Relaxed structures from a DFT study of Al(CH3)2 adsorbed on Mo(111)

They can include metastable forms and reference structures, such as a clean host or a free molecule. Learned potentials proposed many of the starting structures, and made any amorphous part.

A slab (AlC2H6Mo84), relaxed in rev-vdW-DF2 with the first 42 atoms held:
93
Lattice="11.7814 0 0 -5.8907 10.203 0 0 0 27.5" pbc="T T F"
Mo 9.257 0.486 6
Mo 1.683 1.943 6
Mo 5.891 3.401 6
Mo -1.683 4.859 6
Mo 2.525 6.316 6
Mo 6.732 7.774 6
Mo -0.841 9.231 6
Mo 6.732 0.972 6.909
Mo -0.841 2.429 6.909
Mo 3.366 3.887 6.909
Mo 7.574 5.344 6.909
Mo 0 6.802 6.909
Mo 4.208 8.26 6.909
Mo -3.366 9.717 6.909
Mo 0 0 7.818
Mo 4.208 1.458 7.818
Mo 8.415 2.915 7.818
Mo 0.842 4.373 7.818
Mo 5.049 5.83 7.818
Mo -2.525 7.288 7.818
Mo 1.683 8.745 7.818
Mo 9.257 0.486 8.727
Mo 1.683 1.943 8.727
Mo 5.891 3.401 8.727
Mo -1.683 4.859 8.727
Mo 2.525 6.316 8.727
Mo 6.732 7.774 8.727
Mo -0.841 9.231 8.727
Mo 6.732 0.972 9.636
Mo -0.841 2.429 9.636
Mo 3.366 3.887 9.636
Mo 7.574 5.344 9.636
Mo 0 6.802 9.636
Mo 4.208 8.26 9.636
Mo -3.366 9.717 9.636
Mo 0 0 10.545
Mo 4.208 1.458 10.545
Mo 8.415 2.915 10.545
Mo 0.842 4.373 10.545
Mo 5.049 5.83 10.545
Mo -2.525 7.288 10.545
Mo 1.683 8.745 10.545
Mo 9.251 0.49 11.47
Mo 1.682 1.945 11.45
Mo 5.895 3.404 11.47
Mo -1.684 4.861 11.469
Mo 2.526 6.319 11.469
Mo 6.731 7.768 11.468
Mo -0.839 9.229 11.467
Mo 6.734 0.972 12.399
Mo -0.85 2.426 12.392
Mo 3.37 3.886 12.393
Mo 7.57 5.335 12.405
Mo -0.005 6.799 12.405
Mo 4.207 8.253 12.397
Mo -3.365 9.709 12.386
Mo 4.212 1.451 13.255
Mo 8.423 2.91 13.302
Mo 0.836 4.375 13.282
Mo 5.03 5.818 13.299
Mo -2.537 7.296 13.287
Mo 1.688 8.752 13.292
Mo 5.885 10.192 13.253
Mo 1.687 1.919 14.154
Mo 9.295 0.48 14.291
Mo 5.871 3.37 14.289
Mo -1.689 4.869 14.299
Mo 2.502 6.314 14.296
Mo 6.703 7.773 14.278
Mo -0.838 9.251 14.281
Mo 6.729 0.975 15.03
Mo 7.553 5.34 15.019
Mo -0.022 6.84 15.022
Mo 4.21 8.259 15.029
Mo -3.377 9.721 15.024
Mo -0.819 2.423 15.053
Mo 3.345 3.858 15.051
Mo 8.411 2.922 15.749
Mo 0.826 4.376 15.739
Mo 5.025 5.827 15.748
Mo -2.55 7.3 15.735
Mo 1.685 8.757 15.739
Mo 4.194 1.424 15.859
Mo 5.905 10.173 15.856
Al 1.687 1.88 16.791
C 0.414 0.645 18.041
H 11.083 0.561 17.995
C 3.457 1.696 18.037
H 4.37 2.336 18.003
H 3.714 0.7 18.442
H -5.053 9.921 18.465
H 0.548 1.438 18.802
H 2.848 2.207 18.806

A slab (AlC2H6Mo84), relaxed in rev-vdW-DF2 with the first 42 atoms held:
93
Lattice="11.7814 0 0 -5.8907 10.203 0 0 0 27.5" pbc="T T F"
Mo 9.257 0.486 6
Mo 1.683 1.943 6
Mo 5.891 3.401 6
Mo -1.683 4.859 6
Mo 2.525 6.316 6
Mo 6.732 7.774 6
Mo -0.841 9.231 6
Mo 6.732 0.972 6.909
Mo -0.841 2.429 6.909
Mo 3.366 3.887 6.909
Mo 7.574 5.344 6.909
Mo 0 6.802 6.909
Mo 4.208 8.26 6.909
Mo -3.366 9.717 6.909
Mo 0 0 7.818
Mo 4.208 1.458 7.818
Mo 8.415 2.915 7.818
Mo 0.842 4.373 7.818
Mo 5.049 5.83 7.818
Mo -2.525 7.288 7.818
Mo 1.683 8.745 7.818
Mo 9.257 0.486 8.727
Mo 1.683 1.943 8.727
Mo 5.891 3.401 8.727
Mo -1.683 4.859 8.727
Mo 2.525 6.316 8.727
Mo 6.732 7.774 8.727
Mo -0.841 9.231 8.727
Mo 6.732 0.972 9.636
Mo -0.841 2.429 9.636
Mo 3.366 3.887 9.636
Mo 7.574 5.344 9.636
Mo 0 6.802 9.636
Mo 4.208 8.26 9.636
Mo -3.366 9.717 9.636
Mo 0 0 10.545
Mo 4.208 1.458 10.545
Mo 8.415 2.915 10.545
Mo 0.842 4.373 10.545
Mo 5.049 5.83 10.545
Mo -2.525 7.288 10.545
Mo 1.683 8.745 10.545
Mo 5.889 3.4 11.45
Mo 9.256 0.48 11.471
Mo 1.68 1.945 11.467
Mo -1.676 4.859 11.466
Mo 2.521 6.318 11.47
Mo 6.734 7.777 11.466
Mo -0.84 9.231 11.468
Mo 6.734 0.962 12.392
Mo -0.841 2.426 12.399
Mo 3.359 3.886 12.392
Mo 7.575 5.341 12.388
Mo 0.003 6.798 12.404
Mo 4.201 8.257 12.4
Mo -3.369 9.71 12.402
Mo 11.765 0.001 13.291
Mo 4.202 1.455 13.281
Mo 8.42 2.914 13.256
Mo 0.853 4.367 13.301
Mo 5.045 5.838 13.257
Mo -2.533 7.276 13.287
Mo 1.676 8.757 13.302
Mo 5.898 3.413 14.157
Mo 9.236 0.522 14.295
Mo 1.683 1.928 14.292
Mo -1.68 4.833 14.276
Mo 2.547 6.316 14.291
Mo 6.703 7.767 14.278
Mo -0.86 9.22 14.293
Mo -0.855 2.429 15.031
Mo 7.567 5.332 15.021
Mo -0.001 6.788 15.021
Mo 4.195 8.258 15.03
Mo -3.398 9.681 15.018
Mo 6.712 0.992 15.055
Mo 3.387 3.88 15.055
Mo 4.192 1.444 15.743
Mo 0.839 4.357 15.749
Mo -2.54 7.266 15.736
Mo 1.659 8.742 15.749
Mo 5.869 10.198 15.739
Mo 8.411 2.945 15.858
Mo 5.064 5.839 15.851
Al 5.918 3.441 16.791
H 8.259 2.036 17.997
C 7.63 2.957 18.039
C 5.188 5.049 18.038
H 4.185 5.536 17.989
H 8.223 3.791 18.453
H 5.923 5.758 18.456
H 6.878 2.684 18.803
H 5.021 4.268 18.804

A slab (AlC2H6Mo84), relaxed in rev-vdW-DF2 with the first 42 atoms held:
93
Lattice="11.7814 0 0 -5.8907 10.203 0 0 0 27.5" pbc="T T F"
Mo 9.257 0.486 6
Mo 1.683 1.943 6
Mo 5.891 3.401 6
Mo -1.683 4.859 6
Mo 2.525 6.316 6
Mo 6.732 7.774 6
Mo -0.841 9.231 6
Mo 6.732 0.972 6.909
Mo -0.841 2.429 6.909
Mo 3.366 3.887 6.909
Mo 7.574 5.344 6.909
Mo 0 6.802 6.909
Mo 4.208 8.26 6.909
Mo -3.366 9.717 6.909
Mo 0 0 7.818
Mo 4.208 1.458 7.818
Mo 8.415 2.915 7.818
Mo 0.842 4.373 7.818
Mo 5.049 5.83 7.818
Mo -2.525 7.288 7.818
Mo 1.683 8.745 7.818
Mo 9.257 0.486 8.727
Mo 1.683 1.943 8.727
Mo 5.891 3.401 8.727
Mo -1.683 4.859 8.727
Mo 2.525 6.316 8.727
Mo 6.732 7.774 8.727
Mo -0.841 9.231 8.727
Mo 6.732 0.972 9.636
Mo -0.841 2.429 9.636
Mo 3.366 3.887 9.636
Mo 7.574 5.344 9.636
Mo 0 6.802 9.636
Mo 4.208 8.26 9.636
Mo -3.366 9.717 9.636
Mo 0 0 10.545
Mo 4.208 1.458 10.545
Mo 8.415 2.915 10.545
Mo 0.842 4.373 10.545
Mo 5.049 5.83 10.545
Mo -2.525 7.288 10.545
Mo 1.683 8.745 10.545
Mo 9.253 0.488 11.47
Mo 1.685 1.946 11.466
Mo 5.892 3.401 11.468
Mo -1.684 4.853 11.471
Mo 2.522 6.318 11.468
Mo 6.73 7.773 11.45
Mo -0.835 9.232 11.466
Mo 6.736 0.968 12.404
Mo -0.849 2.426 12.4
Mo 3.364 3.88 12.402
Mo 7.576 5.335 12.392
Mo 0 6.799 12.399
Mo 4.2 8.259 12.392
Mo -3.365 9.714 12.387
Mo -0.004 0.007 13.256
Mo 4.199 1.446 13.288
Mo 8.409 2.926 13.302
Mo 0.825 4.374 13.291
Mo 5.043 5.828 13.281
Mo -2.52 7.288 13.255
Mo 1.694 8.739 13.302
Mo 6.74 7.786 14.156
Mo 9.279 0.486 14.292
Mo 1.653 1.936 14.277
Mo 5.872 3.391 14.294
Mo -1.705 4.897 14.295
Mo 2.525 6.301 14.294
Mo -0.838 9.207 14.277
Mo 6.731 0.959 15.02
Mo -0.854 2.428 15.029
Mo 3.334 3.851 15.018
Mo -0.014 6.802 15.031
Mo -3.373 9.706 15.021
Mo 7.554 5.366 15.054
Mo 4.229 8.253 15.055
Mo 4.192 1.435 15.735
Mo 8.391 2.912 15.748
Mo 0.82 4.369 15.739
Mo 5.034 5.818 15.742
Mo 1.679 8.73 15.749
Mo 0.016 0.01 15.851
Mo -2.527 7.321 15.857
Al 6.759 7.817 16.791
H -2.685 6.415 17.996
C -3.314 7.335 18.04
C 6.034 9.436 18.037
H 5.034 9.93 17.991
H -5.005 10.142 18.449
H -2.722 8.17 18.454
H -4.066 7.06 18.804
H 5.867 8.657 18.804

A slab (AlC2H6Mo84), relaxed in rev-vdW-DF2 with the first 42 atoms held:
93
Lattice="11.7814 0 0 -5.8907 10.203 0 0 0 27.5" pbc="T T F"
Mo 9.257 0.486 6
Mo 1.683 1.943 6
Mo 5.891 3.401 6
Mo -1.683 4.859 6
Mo 2.525 6.316 6
Mo 6.732 7.774 6
Mo -0.841 9.231 6
Mo 6.732 0.972 6.909
Mo -0.841 2.429 6.909
Mo 3.366 3.887 6.909
Mo 7.574 5.344 6.909
Mo 0 6.802 6.909
Mo 4.208 8.26 6.909
Mo -3.366 9.717 6.909
Mo 0 0 7.818
Mo 4.208 1.458 7.818
Mo 8.415 2.915 7.818
Mo 0.842 4.373 7.818
Mo 5.049 5.83 7.818
Mo -2.525 7.288 7.818
Mo 1.683 8.745 7.818
Mo 9.257 0.486 8.727
Mo 1.683 1.943 8.727
Mo 5.891 3.401 8.727
Mo -1.683 4.859 8.727
Mo 2.525 6.316 8.727
Mo 6.732 7.774 8.727
Mo -0.841 9.231 8.727
Mo 6.732 0.972 9.636
Mo -0.841 2.429 9.636
Mo 3.366 3.887 9.636
Mo 7.574 5.344 9.636
Mo 0 6.802 9.636
Mo 4.208 8.26 9.636
Mo -3.366 9.717 9.636
Mo 0 0 10.545
Mo 4.208 1.458 10.545
Mo 8.415 2.915 10.545
Mo 0.842 4.373 10.545
Mo 5.049 5.83 10.545
Mo -2.525 7.288 10.545
Mo 1.683 8.745 10.545
Mo 9.256 0.48 11.468
Mo 1.686 1.941 11.467
Mo 5.885 3.405 11.47
Mo -1.685 4.86 11.45
Mo 2.529 6.319 11.47
Mo 6.731 7.776 11.469
Mo -0.84 9.234 11.468
Mo 6.731 0.965 12.397
Mo -0.841 2.421 12.387
Mo 3.368 3.887 12.399
Mo 7.565 5.341 12.392
Mo 0.004 6.801 12.393
Mo 4.203 8.25 12.405
Mo -3.371 9.714 12.405
Mo 11.769 0.009 13.287
Mo 4.212 1.464 13.292
Mo 8.409 2.904 13.253
Mo 0.846 4.366 13.255
Mo 5.056 5.825 13.302
Mo -2.53 7.29 13.282
Mo 1.664 8.733 13.299
Mo -1.679 4.834 14.154
Mo 9.227 0.485 14.279
Mo 1.687 1.963 14.281
Mo 5.929 3.395 14.291
Mo 2.505 6.285 14.289
Mo 6.726 7.784 14.299
Mo -0.865 9.229 14.296
Mo 6.734 0.972 15.029
Mo -0.852 2.433 15.024
Mo 3.363 3.89 15.03
Mo 4.187 8.255 15.02
Mo -3.388 9.755 15.022
Mo 7.596 5.338 15.052
Mo -0.021 6.774 15.05
Mo 11.756 0.011 15.735
Mo 4.209 1.469 15.739
Mo 5.045 5.837 15.749
Mo -2.54 7.291 15.739
Mo 1.659 8.742 15.748
Mo 8.429 2.885 15.855
Mo 0.827 4.339 15.858
Al -1.68 4.795 16.79
H 7.713 3.481 17.994
C 8.825 3.558 18.04
C 0.09 4.613 18.036
H 1.002 5.254 17.999
H 0.35 3.618 18.441
H 9.245 2.625 18.457
H 8.966 4.346 18.804
H -0.518 5.124 18.807

A slab (AlC2H6Mo84), relaxed in rev-vdW-DF2 with the first 42 atoms held:
93
Lattice="11.7814 0 0 -5.8907 10.203 0 0 0 27.5" pbc="T T F"
Mo 9.257 0.486 6
Mo 1.683 1.943 6
Mo 5.891 3.401 6
Mo -1.683 4.859 6
Mo 2.525 6.316 6
Mo 6.732 7.774 6
Mo -0.841 9.231 6
Mo 6.732 0.972 6.909
Mo -0.841 2.429 6.909
Mo 3.366 3.887 6.909
Mo 7.574 5.344 6.909
Mo 0 6.802 6.909
Mo 4.208 8.26 6.909
Mo -3.366 9.717 6.909
Mo 0 0 7.818
Mo 4.208 1.458 7.818
Mo 8.415 2.915 7.818
Mo 0.842 4.373 7.818
Mo 5.049 5.83 7.818
Mo -2.525 7.288 7.818
Mo 1.683 8.745 7.818
Mo 9.257 0.486 8.727
Mo 1.683 1.943 8.727
Mo 5.891 3.401 8.727
Mo -1.683 4.859 8.727
Mo 2.525 6.316 8.727
Mo 6.732 7.774 8.727
Mo -0.841 9.231 8.727
Mo 6.732 0.972 9.636
Mo -0.841 2.429 9.636
Mo 3.366 3.887 9.636
Mo 7.574 5.344 9.636
Mo 0 6.802 9.636
Mo 4.208 8.26 9.636
Mo -3.366 9.717 9.636
Mo 0 0 10.545
Mo 4.208 1.458 10.545
Mo 8.415 2.915 10.545
Mo 0.842 4.373 10.545
Mo 5.049 5.83 10.545
Mo -2.525 7.288 10.545
Mo 1.683 8.745 10.545
Mo 9.264 0.487 11.466
Mo 1.679 1.946 11.47
Mo 5.893 3.404 11.466
Mo -1.682 4.858 11.468
Mo 2.523 6.311 11.47
Mo 6.729 7.775 11.468
Mo -0.843 9.23 11.45
Mo 6.734 0.969 12.387
Mo -0.838 2.426 12.404
Mo 3.359 3.884 12.4
Mo 7.571 5.337 12.402
Mo 0.002 6.792 12.392
Mo 4.208 8.257 12.399
Mo -3.374 9.717 12.392
Mo 4.204 1.465 13.256
Mo 8.407 2.903 13.287
Mo 0.835 4.384 13.302
Mo 5.033 5.831 13.291
Mo -2.531 7.285 13.281
Mo 1.688 8.745 13.255
Mo -5.88 10.197 13.302
Mo -0.834 9.243 14.156
Mo 9.261 0.461 14.277
Mo 1.706 1.944 14.292
Mo 5.861 3.394 14.277
Mo -1.702 4.848 14.294
Mo 2.503 6.354 14.295
Mo 6.732 7.759 14.293
Mo 6.726 0.961 15.02
Mo -0.842 2.417 15.02
Mo 3.354 3.886 15.029
Mo 7.542 5.308 15.018
Mo 4.194 8.26 15.031
Mo -0.019 6.823 15.053
Mo -3.345 9.71 15.055
Mo 8.4 2.893 15.736
Mo 0.817 4.37 15.748
Mo 5.028 5.826 15.739
Mo -2.539 7.276 15.742
Mo 5.887 10.188 15.749
Mo 4.223 1.469 15.85
Mo 1.681 8.778 15.857
Al -0.814 9.275 16.791
C 4.345 0.685 18.037
H 3.345 1.176 17.984
H 1.515 7.861 17.994
C 0.891 8.785 18.039
H 5.082 1.392 18.457
H 1.487 9.614 18.459
H 0.136 8.511 18.802
H -1.718 10.107 18.802
